Relaxed structures: Pbam Ca2SnO4(010) on C2/c Ta2O5(100)

3 cells of Ca2SnO4(010) on 2 of Ta2O5(100), with [100] along [001]; the film is strained by −1.3% and −4.1% in the plane and +3.0% along its normal. The learned potential PET-MAD placed the film on the substrate, for up to three pairs of terminations. DFT then relaxed up to 6 Å on each side of the interface, with the rest of the substrate held and the rest of the film rigid, and the same atoms of each slab alone.

The interface (24 Ca, 108 O, 12 Sn and 24 Ta atoms), relaxed in r2SCAN+rVV10:
168
Lattice="0 5.5109 0 -9.6756 0 0 0 0 51.2" pbc="T T F"
O -4.986 2.388 6.684
O -0.148 2.388 6.684
O -9.538 5.141 6.685
O -4.7 5.141 6.685
Ta -5.921 0.892 7.491
Ta -1.083 0.892 7.491
O -7.406 2.119 7.498
O -2.568 2.119 7.498
Ta -8.602 3.646 7.492
Ta -3.764 3.646 7.492
O -7.12 4.876 7.497
O -2.282 4.876 7.497
O -5.333 0.986 9.286
O -0.495 0.986 9.286
O -9.184 3.737 9.289
O -4.346 3.737 9.289
O -7.536 0.108 10.626
O -2.699 0.108 10.626
O -6.977 2.864 10.625
O -2.139 2.864 10.625
Ta -6.031 1.339 11.02
Ta -1.194 1.339 11.02
Ta -8.48 4.095 11.02
Ta -3.643 4.095 11.02
O -9.328 2.291 11.834
O -4.49 2.291 11.834
O -5.186 5.046 11.834
O -0.348 5.046 11.834
O -6.909 1.221 12.938
O -2.071 1.221 12.938
O -7.604 3.976 12.938
O -2.767 3.976 12.938
Ta -8.444 2.188 13.756
Ta -3.607 2.188 13.756
Ta -6.069 4.943 13.756
Ta -1.231 4.943 13.756
O -9.402 0.659 14.141
O -4.565 0.659 14.141
O -5.111 3.414 14.141
O -0.273 3.414 14.141
O -7.717 2.548 15.486
O -2.879 2.548 15.486
O -6.797 5.304 15.486
O -1.959 5.304 15.486
O -5.111 1.682 16.832
O -0.273 1.682 16.832
O -9.402 4.437 16.832
O -4.565 4.437 16.832
Ta -6.069 0.153 17.217
Ta -1.231 0.153 17.217
Ta -8.444 2.908 17.217
Ta -3.607 2.908 17.217
O -7.604 1.12 18.034
O -2.767 1.12 18.034
O -6.909 3.876 18.034
O -2.071 3.876 18.034
O -5.167 0.056 19.144
O -0.343 0.073 19.148
O -9.311 2.773 19.14
O -4.482 2.796 19.156
Ta -6.056 3.755 19.865
Ta -1.212 3.752 19.856
Ta -8.525 1.017 20.094
Ta -3.672 1.019 20.072
O -2.11 2.224 20.349
O -7.52 5.006 20.311
O -6.997 2.257 20.382
O -2.672 4.984 20.402
O -0.256 4.113 21.482
O -5.327 4.269 21.584
O -4.286 1.43 21.776
O -8.983 1.165 21.929
O -2.095 0.565 22.936
Ta -1.156 4.4 23.085
O -2.718 3.393 23.264
Ta -5.87 4.328 23.336
O -7.393 2.921 23.63
Ta -3.477 1.569 23.698
Ta -8.604 1.49 23.885
O -0.392 2.732 23.883
O -7.217 0.021 23.991
O -5.003 2.866 24.138
O -4.552 5.468 24.205
O -0.233 5.272 24.532
O -2.723 1.768 25.505
O -8.701 1.789 25.863
Ca -0.729 3.4 26.013
Ca -7.182 3.487 26.027
Ca -4.093 3.573 26.069
O -5.657 2.042 26.569
Ca -0.749 0.698 27.08
O -2.364 4.644 27.135
O -8.833 4.616 27.208
Ca -4.047 0.85 27.328
O -5.644 4.732 27.262
Ca -7.218 0.828 27.43
O -0.796 2.602 28.5
O -3.938 2.665 28.678
O -7.288 2.644 28.758
Sn -8.853 3.925 29.12
Sn -5.62 3.9 29.102
Sn -2.379 3.942 29.086
O -3.991 5.217 29.543
O -0.78 5.214 29.487
O -7.24 5.2 29.607
Ca -7.237 1.543 30.92
Ca -3.993 1.538 30.887
Ca -0.787 1.52 30.852
O -8.892 3.176 31.004
O -5.602 3.176 30.997
O -2.358 3.186 30.977
O -8.843 0.425 32.175
O -5.618 0.425 32.175
O -2.393 0.425 32.175
Ca -7.231 4.291 32.277
Ca -4.005 4.291 32.277
Ca -0.78 4.291 32.277
O -7.231 2.458 33.62
O -4.006 2.458 33.62
O -0.781 2.458 33.62
Sn -8.844 1.169 34.072
Sn -5.618 1.169 34.072
Sn -2.393 1.169 34.072
O -7.231 5.391 34.525
O -4.006 5.391 34.525
O -0.781 5.391 34.525
Ca -7.231 3.559 35.867
Ca -4.006 3.559 35.867
Ca -0.781 3.559 35.867
O -8.844 1.914 35.97
O -5.618 1.914 35.97
O -2.393 1.914 35.97
O -8.844 4.669 37.161
O -5.619 4.669 37.161
O -2.393 4.669 37.161
Ca -7.231 0.803 37.263
Ca -4.006 0.803 37.263
Ca -0.781 0.803 37.263
O -7.231 2.635 38.606
O -4.006 2.635 38.606
O -0.78 2.635 38.606
Sn -8.844 3.925 39.058
Sn -5.618 3.925 39.058
Sn -2.393 3.925 39.058
O -7.231 5.216 39.477
O -4.006 5.216 39.477
O -0.781 5.216 39.477
Ca -7.232 1.542 40.793
Ca -4.006 1.542 40.793
Ca -0.781 1.542 40.793
O -8.845 3.188 40.96
O -5.62 3.188 40.96
O -2.395 3.188 40.96
O -8.845 0.417 42.067
O -5.62 0.417 42.067
O -2.394 0.417 42.067
Ca -7.231 4.294 42.295
Ca -4.006 4.294 42.295
Ca -0.78 4.294 42.295
O -7.231 2.474 43.593
O -4.005 2.474 43.593
O -0.78 2.474 43.593
Sn -8.844 1.185 43.926
Sn -5.619 1.185 43.926
Sn -2.394 1.185 43.926
O -7.231 0.05 44.523
O -4.006 0.05 44.523
O -0.78 0.05 44.523

The strained slab of Pbam Ca2SnO4(010) alone (24 Ca, 48 O and 12 Sn atoms), relaxed in r2SCAN+rVV10:
84
Lattice="0 5.5109 0 -9.6756 0 0 0 0 32" pbc="T T F"
O -8.845 1.869 6.785
O -5.62 1.868 6.785
O -2.394 1.868 6.786
Ca -7.232 3.334 6.794
Ca -4.007 3.334 6.795
Ca -0.782 3.334 6.794
O -8.845 4.628 7.885
O -5.62 4.628 7.885
O -2.394 4.628 7.885
Ca -7.232 0.779 8.019
Ca -4.007 0.778 8.018
Ca -0.782 0.779 8.019
O -7.232 2.642 9.357
O -4.007 2.642 9.357
O -0.782 2.642 9.357
Sn -8.845 3.924 9.804
Sn -5.62 3.924 9.804
Sn -2.394 3.924 9.804
O -7.232 5.214 10.25
O -4.007 5.214 10.25
O -0.782 5.214 10.25
Ca -7.232 1.543 11.591
Ca -4.007 1.543 11.591
Ca -0.782 1.543 11.591
O -8.845 3.187 11.697
O -5.62 3.187 11.697
O -2.394 3.187 11.697
O -8.845 0.434 12.877
O -5.62 0.434 12.877
O -2.395 0.434 12.877
Ca -7.232 4.301 12.979
Ca -4.007 4.301 12.979
Ca -0.782 4.301 12.979
O -7.233 2.468 14.321
O -4.008 2.468 14.321
O -0.782 2.468 14.321
Sn -8.845 1.179 14.774
Sn -5.62 1.179 14.774
Sn -2.395 1.179 14.774
O -7.233 5.4 15.226
O -4.008 5.4 15.226
O -0.782 5.4 15.226
Ca -7.233 3.568 16.569
Ca -4.008 3.568 16.569
Ca -0.782 3.568 16.569
O -8.845 1.923 16.671
O -5.62 1.923 16.671
O -2.395 1.923 16.671
O -8.845 4.679 17.863
O -5.62 4.679 17.863
O -2.395 4.679 17.863
Ca -7.233 0.812 17.965
Ca -4.008 0.812 17.965
Ca -0.783 0.812 17.965
O -7.233 2.645 19.308
O -4.007 2.645 19.308
O -0.782 2.645 19.308
Sn -8.845 3.934 19.76
Sn -5.62 3.934 19.76
Sn -2.395 3.934 19.76
O -7.233 5.226 20.179
O -4.008 5.226 20.179
O -0.782 5.226 20.179
Ca -7.233 1.551 21.494
Ca -4.008 1.551 21.494
Ca -0.783 1.551 21.494
O -8.847 3.198 21.662
O -5.622 3.198 21.662
O -2.397 3.198 21.662
O -8.847 0.426 22.768
O -5.621 0.426 22.768
O -2.396 0.426 22.768
Ca -7.233 4.304 22.997
Ca -4.007 4.304 22.997
Ca -0.782 4.304 22.997
O -7.232 2.483 24.295
O -4.007 2.483 24.295
O -0.782 2.483 24.295
Sn -8.846 1.194 24.627
Sn -5.621 1.194 24.627
Sn -2.396 1.194 24.627
O -7.233 0.059 25.224
O -4.007 0.059 25.224
O -0.782 0.059 25.224

The interface (24 Ca, 108 O, 12 Sn and 24 Ta atoms), relaxed in r2SCAN+rVV10:
168
Lattice="0 5.5109 0 -9.6756 0 0 0 0 51.2" pbc="T T F"
O -4.986 2.388 6.654
O -0.148 2.388 6.654
O -9.538 5.141 6.656
O -4.7 5.141 6.656
Ta -5.921 0.892 7.462
Ta -1.083 0.892 7.462
O -7.406 2.119 7.469
O -2.568 2.119 7.469
Ta -8.602 3.646 7.463
Ta -3.764 3.646 7.463
O -7.12 4.876 7.468
O -2.282 4.876 7.468
O -5.333 0.986 9.256
O -0.495 0.986 9.256
O -9.184 3.737 9.259
O -4.346 3.737 9.259
O -7.536 0.108 10.596
O -2.699 0.108 10.596
O -6.977 2.864 10.596
O -2.139 2.864 10.596
Ta -6.031 1.339 10.99
Ta -1.194 1.339 10.99
Ta -8.48 4.095 10.991
Ta -3.643 4.095 10.991
O -9.328 2.291 11.805
O -4.49 2.291 11.805
O -5.186 5.046 11.805
O -0.348 5.046 11.805
O -6.909 1.221 12.909
O -2.071 1.221 12.909
O -7.604 3.976 12.909
O -2.767 3.976 12.909
Ta -8.444 2.188 13.726
Ta -3.607 2.188 13.726
Ta -6.069 4.943 13.726
Ta -1.231 4.943 13.726
O -9.402 0.659 14.112
O -4.565 0.659 14.112
O -5.111 3.414 14.112
O -0.273 3.414 14.112
O -7.717 2.548 15.457
O -2.879 2.548 15.457
O -6.797 5.304 15.457
O -1.959 5.304 15.457
O -5.111 1.682 16.802
O -0.273 1.682 16.802
O -9.402 4.437 16.802
O -4.565 4.437 16.802
Ta -6.069 0.153 17.187
Ta -1.231 0.153 17.187
Ta -8.444 2.908 17.187
Ta -3.607 2.908 17.187
O -7.604 1.12 18.005
O -2.767 1.12 18.005
O -6.909 3.876 18.005
O -2.071 3.876 18.005
O -5.175 0.06 19.11
O -0.334 0.067 19.118
O -9.309 2.792 19.116
O -4.476 2.789 19.124
Ta -6.05 3.762 19.846
Ta -1.21 3.753 19.835
Ta -3.665 1.007 20.014
Ta -8.514 1.03 20.05
O -6.964 2.241 20.335
O -2.124 2.234 20.326
O -2.665 4.989 20.328
O -7.52 5.01 20.361
O -5.232 4.184 21.523
O -0.37 4.163 21.521
O -4.192 1.231 21.789
O -9.095 1.42 21.796
O -2.648 3.098 23.244
Ta -5.999 4.287 23.214
Ta -1.061 4.262 23.229
O -7.017 0.444 23.407
O -7.619 3.282 23.476
O -2.306 0.154 23.638
Ta -3.607 1.59 23.668
Ta -8.586 1.627 23.755
O -5.261 2.586 23.814
O -9.476 5.403 24.037
O -0.378 2.834 24.296
O -4.766 5.129 24.364
Ca -5.968 1.182 25.422
O -3.76 1.606 25.647
O -8.086 1.463 25.687
Ca -3.039 4.931 26.066
Ca -9.046 4.886 26.199
O -1.184 0.503 26.351
O -6.007 3.164 27.164
O -9.292 3.151 27.538
O -2.675 3.23 27.508
O -5.96 0.658 27.818
Sn -1.168 1.766 27.844
Sn -7.63 1.976 27.813
Sn -4.334 2.038 27.793
O -9.005 0.576 28.36
O -2.983 0.632 28.36
Ca -5.992 4.436 29.423
Ca -2.754 4.285 29.642
O -1.157 2.551 29.739
O -7.513 2.703 29.698
O -4.462 2.734 29.689
Ca -9.222 4.253 29.672
O -7.568 5.431 30.889
O -4.41 5.436 30.889
O -1.152 5.411 30.891
Ca -9.19 1.53 30.988
Ca -2.794 1.543 30.985
Ca -5.985 1.614 31.047
O -9.214 3.401 32.333
O -5.989 3.401 32.333
O -2.764 3.401 32.333
Sn -7.602 4.69 32.785
Sn -4.377 4.69 32.785
Sn -1.151 4.69 32.785
O -9.214 0.468 33.238
O -5.989 0.468 33.238
O -2.764 0.468 33.238
Ca -9.214 2.301 34.58
Ca -5.989 2.301 34.58
Ca -2.764 2.301 34.58
O -7.601 3.945 34.682
O -4.376 3.945 34.682
O -1.151 3.945 34.682
O -7.601 1.19 35.873
O -4.376 1.19 35.873
O -1.151 1.19 35.873
Ca -9.214 5.057 35.975
Ca -5.989 5.057 35.975
Ca -2.764 5.057 35.975
O -9.214 3.224 37.318
O -5.989 3.224 37.318
O -2.764 3.224 37.318
Sn -7.602 1.934 37.77
Sn -4.377 1.934 37.77
Sn -1.151 1.934 37.77
O -9.214 0.645 38.223
O -5.989 0.645 38.223
O -2.764 0.645 38.223
Ca -9.214 4.324 39.566
Ca -5.989 4.324 39.566
Ca -2.764 4.324 39.566
O -7.603 2.682 39.654
O -4.378 2.682 39.654
O -1.152 2.682 39.654
Ca -9.214 1.566 40.926
Ca -5.988 1.566 40.926
Ca -2.763 1.566 40.926
O -7.602 5.442 40.855
O -4.377 5.442 40.855
O -1.151 5.442 40.855
O -9.215 3.431 42.229
O -5.989 3.431 42.229
O -2.764 3.431 42.229
Sn -7.602 4.71 42.757
Sn -4.377 4.71 42.757
Sn -1.151 4.71 42.757
O -9.214 0.515 43.168
O -5.989 0.515 43.168
O -2.764 0.515 43.168
Ca -9.217 2.412 44.363
Ca -5.992 2.412 44.363
Ca -2.767 2.412 44.363
O -7.605 3.785 44.555
O -4.38 3.785 44.555
O -1.155 3.785 44.555

The strained slab of Pbam Ca2SnO4(010) alone (24 Ca, 48 O and 12 Sn atoms), relaxed in r2SCAN+rVV10:
84
Lattice="0 5.5109 0 -9.6756 0 0 0 0 32" pbc="T T F"
O -7.6 1.028 6.714
O -4.374 1.028 6.714
O -1.149 1.028 6.714
Ca -9.212 5.166 6.922
Ca -5.987 5.166 6.921
Ca -2.762 5.167 6.921
O -9.212 3.265 8.099
O -5.987 3.265 8.099
O -2.761 3.265 8.099
Sn -7.599 1.956 8.511
Sn -4.374 1.956 8.511
Sn -1.149 1.956 8.511
O -9.212 0.676 9.042
O -5.987 0.676 9.041
O -2.762 0.676 9.041
O -7.599 2.691 10.414
O -4.374 2.691 10.414
O -1.149 2.691 10.414
Ca -9.211 4.327 10.358
Ca -5.986 4.327 10.357
Ca -2.761 4.327 10.357
O -7.599 5.445 11.621
O -4.374 5.445 11.621
O -1.148 5.445 11.621
Ca -9.211 1.576 11.706
Ca -5.986 1.576 11.706
Ca -2.761 1.576 11.706
O -9.211 3.412 13.054
O -5.986 3.412 13.054
O -2.761 3.412 13.054
Sn -7.599 4.702 13.507
Sn -4.374 4.702 13.507
Sn -1.148 4.702 13.507
O -9.211 0.48 13.959
O -5.986 0.48 13.959
O -2.761 0.48 13.959
Ca -9.211 2.312 15.302
Ca -5.986 2.312 15.302
Ca -2.761 2.312 15.302
O -7.599 3.957 15.404
O -4.373 3.957 15.404
O -1.148 3.957 15.404
O -7.599 1.202 16.595
O -4.373 1.202 16.595
O -1.148 1.202 16.595
Ca -9.211 5.068 16.697
Ca -5.986 5.068 16.697
Ca -2.761 5.068 16.697
O -9.211 3.235 18.039
O -5.986 3.235 18.039
O -2.761 3.235 18.039
Sn -7.599 1.946 18.492
Sn -4.374 1.946 18.492
Sn -1.148 1.946 18.492
O -9.211 0.657 18.944
O -5.986 0.657 18.944
O -2.761 0.657 18.944
Ca -9.211 4.336 20.287
Ca -5.986 4.336 20.287
Ca -2.761 4.336 20.287
O -7.6 2.694 20.376
O -4.375 2.694 20.376
O -1.149 2.694 20.376
Ca -9.211 1.578 21.647
Ca -5.985 1.578 21.647
Ca -2.76 1.578 21.647
O -7.599 5.453 21.577
O -4.374 5.453 21.577
O -1.148 5.453 21.577
O -9.212 3.443 22.951
O -5.987 3.443 22.951
O -2.761 3.443 22.951
Sn -7.599 4.722 23.478
Sn -4.374 4.722 23.478
Sn -1.148 4.722 23.478
O -9.211 0.527 23.89
O -5.986 0.527 23.89
O -2.761 0.527 23.89
Ca -9.214 2.423 25.085
Ca -5.989 2.423 25.085
Ca -2.764 2.423 25.085
O -7.602 3.796 25.276
O -4.377 3.796 25.276
O -1.152 3.796 25.276

The interface (24 Ca, 108 O, 12 Sn and 24 Ta atoms), relaxed in r2SCAN+rVV10:
168
Lattice="0 5.5109 0 -9.6756 0 0 0 0 51.2" pbc="T T F"
O -4.986 2.388 6.83
O -0.148 2.388 6.83
O -9.538 5.141 6.831
O -4.7 5.141 6.831
Ta -5.921 0.892 7.637
Ta -1.083 0.892 7.637
O -7.406 2.119 7.644
O -2.568 2.119 7.644
Ta -8.602 3.646 7.638
Ta -3.764 3.646 7.638
O -7.12 4.876 7.643
O -2.282 4.876 7.643
O -5.333 0.986 9.432
O -0.495 0.986 9.432
O -9.184 3.737 9.434
O -4.346 3.737 9.434
O -7.536 0.108 10.772
O -2.699 0.108 10.772
O -6.977 2.864 10.771
O -2.139 2.864 10.771
Ta -6.031 1.339 11.166
Ta -1.194 1.339 11.166
Ta -8.48 4.095 11.166
Ta -3.643 4.095 11.166
O -9.328 2.291 11.98
O -4.49 2.291 11.98
O -5.186 5.046 11.98
O -0.348 5.046 11.98
O -6.909 1.221 13.085
O -2.071 1.221 13.085
O -7.604 3.976 13.085
O -2.767 3.976 13.085
Ta -8.444 2.188 13.902
Ta -3.607 2.188 13.902
Ta -6.069 4.943 13.902
Ta -1.231 4.943 13.902
O -9.402 0.659 14.287
O -4.565 0.659 14.287
O -5.111 3.414 14.287
O -0.273 3.414 14.287
O -7.717 2.548 15.632
O -2.879 2.548 15.632
O -6.797 5.304 15.632
O -1.959 5.304 15.632
O -5.111 1.682 16.978
O -0.273 1.682 16.978
O -9.402 4.437 16.978
O -4.565 4.437 16.978
Ta -6.069 0.153 17.363
Ta -1.231 0.153 17.363
Ta -8.444 2.908 17.363
Ta -3.607 2.908 17.363
O -7.604 1.12 18.18
O -2.767 1.12 18.18
O -6.909 3.876 18.18
O -2.071 3.876 18.18
O -5.195 0.023 19.279
O -0.357 0.06 19.311
O -9.336 2.811 19.302
O -4.481 2.833 19.288
Ta -3.618 0.995 19.994
Ta -8.47 1.021 20.083
Ta -5.997 3.778 20.195
Ta -1.171 3.773 20.176
O -6.971 2.247 20.418
O -2.142 2.215 20.511
O -7.52 5.013 20.5
O -2.737 4.969 20.482
O -4.585 1.377 21.617
O -9.034 1.508 21.876
O -0.51 4.165 21.879
O -5.546 3.945 22.044
O -2.729 3.273 22.968
O -2.141 0.581 23.146
Ta -3.679 1.619 23.209
O -7.15 0.211 23.637
Ta -8.633 1.509 23.691
Ta -1.386 4.406 23.681
Ta -5.898 4.396 23.932
O -4.462 0.058 24.096
O -9.634 0.095 24.308
O -0.346 2.768 24.341
O -7.288 2.838 24.361
O -4.61 2.695 24.514
O -2.195 4.258 25.575
O -5.751 4.392 25.979
O -8.768 4.297 26.309
Sn -3.979 3.077 26.394
Sn -0.66 3.031 26.466
Sn -7.237 3.036 26.569
O -2.36 1.864 26.716
O -8.789 1.705 26.815
O -5.568 1.929 27.034
Ca -2.313 0.059 28.088
Ca -5.597 0.004 28.165
O -3.895 3.947 28.188
Ca -8.799 5.457 28.236
O -0.826 3.83 28.335
O -7.159 3.837 28.453
O -7.183 1.113 29.5
O -3.935 1.101 29.466
O -0.761 1.111 29.481
Ca -5.55 2.745 29.596
Ca -2.365 2.78 29.633
Ca -8.809 2.743 29.652
O -8.808 4.596 30.943
O -5.555 4.591 30.937
O -2.35 4.587 30.966
Sn -7.184 0.37 31.38
Sn -3.959 0.37 31.38
Sn -0.734 0.37 31.38
O -8.796 1.659 31.833
O -5.571 1.659 31.833
O -2.346 1.659 31.833
Ca -8.796 3.492 33.175
Ca -5.571 3.492 33.175
Ca -2.346 3.492 33.175
O -7.184 5.136 33.277
O -3.959 5.136 33.277
O -0.733 5.136 33.277
O -7.184 2.381 34.468
O -3.959 2.381 34.468
O -0.733 2.381 34.468
Ca -8.796 0.737 34.57
Ca -5.571 0.737 34.57
Ca -2.346 0.737 34.57
O -8.797 4.415 35.913
O -5.571 4.415 35.913
O -2.346 4.415 35.913
Sn -7.184 3.125 36.365
Sn -3.959 3.125 36.365
Sn -0.734 3.125 36.365
O -8.797 1.836 36.818
O -5.571 1.836 36.818
O -2.346 1.836 36.818
Ca -8.797 0.004 38.16
Ca -5.572 0.004 38.16
Ca -2.346 0.004 38.16
O -7.184 3.87 38.263
O -3.959 3.87 38.263
O -0.734 3.87 38.263
O -7.184 1.115 39.454
O -3.959 1.115 39.454
O -0.734 1.115 39.454
Ca -8.797 2.759 39.556
Ca -5.572 2.759 39.556
Ca -2.347 2.759 39.556
O -8.796 4.601 40.892
O -5.571 4.601 40.892
O -2.346 4.601 40.892
Sn -7.184 0.38 41.347
Sn -3.959 0.38 41.347
Sn -0.734 0.38 41.347
O -8.797 1.667 41.775
O -5.572 1.667 41.775
O -2.347 1.667 41.775
Ca -8.796 3.521 43.13
Ca -5.571 3.521 43.13
Ca -2.346 3.521 43.13
O -7.185 5.184 43.262
O -3.959 5.184 43.262
O -0.734 5.184 43.262
Ca -8.796 0.964 44.377
Ca -5.571 0.964 44.377
Ca -2.346 0.964 44.377
O -7.184 2.427 44.362
O -3.959 2.427 44.362
O -0.734 2.427 44.362

The strained slab of Pbam Ca2SnO4(010) alone (24 Ca, 48 O and 12 Sn atoms), relaxed in r2SCAN+rVV10:
84
Lattice="0 5.5109 0 -9.6756 0 0 0 0 32" pbc="T T F"
O -8.793 4.246 6.784
O -5.568 4.246 6.784
O -2.342 4.247 6.784
Sn -7.181 3.106 7.358
Sn -3.955 3.107 7.358
Sn -0.73 3.107 7.358
O -8.793 1.822 7.704
O -5.568 1.822 7.703
O -2.343 1.822 7.702
Ca -8.793 5.508 8.995
Ca -5.568 5.508 8.994
Ca -2.343 5.508 8.994
O -7.181 3.872 9.217
O -3.955 3.872 9.217
O -0.73 3.872 9.217
O -7.181 1.102 10.331
O -3.955 1.102 10.331
O -0.73 1.102 10.331
Ca -8.793 2.75 10.49
Ca -5.568 2.75 10.49
Ca -2.343 2.75 10.49
O -8.793 4.584 11.809
O -5.568 4.584 11.809
O -2.343 4.584 11.809
Sn -7.181 0.364 12.232
Sn -3.955 0.364 12.232
Sn -0.73 0.364 12.232
O -8.793 1.653 12.685
O -5.568 1.653 12.685
O -2.343 1.653 12.685
Ca -8.793 3.485 14.027
Ca -5.568 3.485 14.027
Ca -2.343 3.485 14.027
O -7.18 5.13 14.129
O -3.955 5.13 14.129
O -0.73 5.13 14.129
O -7.18 2.374 15.32
O -3.955 2.374 15.32
O -0.73 2.374 15.32
Ca -8.793 0.73 15.422
Ca -5.568 0.73 15.422
Ca -2.342 0.73 15.422
O -8.793 4.408 16.765
O -5.568 4.408 16.765
O -2.343 4.408 16.765
Sn -7.181 3.119 17.218
Sn -3.955 3.119 17.218
Sn -0.73 3.119 17.218
O -8.793 1.83 17.67
O -5.568 1.83 17.67
O -2.343 1.83 17.67
Ca -8.793 5.508 19.012
Ca -5.568 5.508 19.012
Ca -2.343 5.508 19.012
O -7.181 3.864 19.115
O -3.955 3.864 19.115
O -0.73 3.864 19.115
O -7.181 1.108 20.306
O -3.955 1.108 20.306
O -0.73 1.108 20.306
Ca -8.793 2.753 20.408
Ca -5.568 2.753 20.408
Ca -2.343 2.753 20.408
O -8.793 4.595 21.744
O -5.568 4.595 21.744
O -2.343 4.595 21.744
Sn -7.181 0.374 22.2
Sn -3.956 0.374 22.2
Sn -0.73 0.374 22.2
O -8.794 1.66 22.627
O -5.569 1.66 22.627
O -2.343 1.66 22.627
Ca -8.793 3.515 23.982
Ca -5.567 3.515 23.982
Ca -2.342 3.515 23.982
O -7.181 5.178 24.114
O -3.956 5.178 24.114
O -0.731 5.178 24.114
Ca -8.793 0.958 25.229
Ca -5.567 0.958 25.229
Ca -2.342 0.958 25.229
O -7.181 2.421 25.214
O -3.956 2.421 25.214
O -0.73 2.421 25.214
